Relaxed point defects in Co7Ga3 (C2/m)

Each is one defect in a periodic cell, named by the atoms that it adds and removes. Nearby atoms may have rearranged, and its site needn't be the most stable one. Unless it was free, the lattice is the bulk crystal's, which may come from another functional.

One interstitial N atom (Co56Ga24N, net moment 85.5 μB), relaxed in r2SCAN with the lattice free:
81
Lattice="1.3391 -8.0167 -4.7667 -1.339 -8.0167 4.7667 -12.2702 -0.0001 0.2391" pbc="T T T"
Co -6.162 -8.03 -4.126
Co -1.404 -8.03 -3.833
Ga -2.708 -10.057 -3.357
Ga -2.708 -6.004 -3.357
Ga -8.861 -8.03 -3.157
Co -4.099 -8.03 -2.875
Co -10.299 -10.019 -2.673
Co -10.299 -6.041 -2.673
Ga 0.614 -8.03 -2.416
Ga -5.458 -10.046 -2.289
Ga -5.458 -6.015 -2.289
Co -0.684 -10.05 -1.892
Co -0.684 -6.01 -1.892
Co -6.822 -12.017 -1.73
Co -6.806 -8.03 -1.67
Co -6.822 -4.044 -1.73
Ga -2.062 -12.073 -1.395
Ga -2.044 -8.03 -1.396
Ga -2.062 -3.987 -1.395
Ga -8.264 -10.04 -1.22
Ga -8.264 -6.021 -1.22
Co -3.429 -14.049 -0.933
Co -3.365 -10.083 -0.924
Co -3.365 -5.977 -0.924
Co -3.429 -2.011 -0.933
Co -9.646 -8.03 -0.772
Co -9.582 -12.034 -0.733
Co -9.582 -4.027 -0.733
Co -4.453 -8.03 -0.543
Co -4.791 -12.03 -0.409
Co -4.791 -4.031 -0.409
Co -10.927 -14.051 -0.26
Co -10.96 -10.05 -0.271
Co -10.96 -6.01 -0.271
Co -10.927 -2.01 -0.26
Co -0.013 -12.056 -0.015
Co -0.013 -8.03 -0.015
Co -0.013 -4.004 -0.015
Co -6.148 -14.031 0.105
Co -6.148 -9.952 0.105
N -6.148 -8.03 0.105
Co -6.148 -6.109 0.105
Co -6.148 -2.029 0.105
Co -1.369 -14.051 0.47
Co -1.336 -10.05 0.481
Co -1.336 -6.01 0.481
Co -1.369 -2.01 0.47
Co -7.505 -12.03 0.619
Co -7.505 -4.031 0.619
Co -7.843 -8.03 0.753
Co -2.714 -12.034 0.943
Co -2.714 -4.027 0.943
Co -2.65 -8.03 0.981
Co -8.867 -14.049 1.143
Co -8.931 -10.083 1.134
Co -8.931 -5.977 1.134
Co -8.867 -2.011 1.143
Ga -4.032 -10.04 1.43
Ga -4.032 -6.021 1.43
Ga -10.234 -12.073 1.605
Ga -10.252 -8.03 1.606
Ga -10.234 -3.987 1.605
Co -5.474 -12.017 1.94
Co -5.49 -8.03 1.88
Co -5.474 -4.044 1.94
Co -11.612 -10.05 2.102
Co -11.612 -6.01 2.102
Ga -0.682 -12.039 2.369
Ga -0.682 -4.022 2.369
Ga -6.838 -10.046 2.499
Ga -6.838 -6.015 2.499
Ga -12.91 -8.03 2.626
Co -1.997 -10.019 2.882
Co -1.997 -6.041 2.882
Co -8.197 -8.03 3.085
Ga -3.435 -8.03 3.367
Ga -9.588 -10.057 3.566
Ga -9.588 -6.004 3.566
Co -10.892 -8.03 4.043
Co -6.134 -8.03 4.336
Co -1.352 -8.03 4.752
